Relaxed surfaces of In2SnTe (P4/nmm)

Miller indices refer to the conventional cell with roughly a = 4.5 Å, c = 11.7 Å. A slab's termination, or an adsorbate's site, needn't be the most stable one. Unless it was free, the lattice is the bulk crystal's, which may come from another functional.

A (001) slab (4 In, 2 Sn and 2 Te atoms), relaxed in r2SCAN with the first 4 atoms held:
8
Lattice="4.4169 0 0 0 4.4169 0 0 0 23.7724" pbc="T T F"
Te 3.313 3.313 10.199
Sn 1.104 1.104 10.427
In 3.313 1.104 13.524
In 1.104 3.313 13.524
Sn 3.313 3.313 7.264
Te 1.104 1.104 7.418
In 3.313 1.104 16.551
In 1.104 3.313 16.551
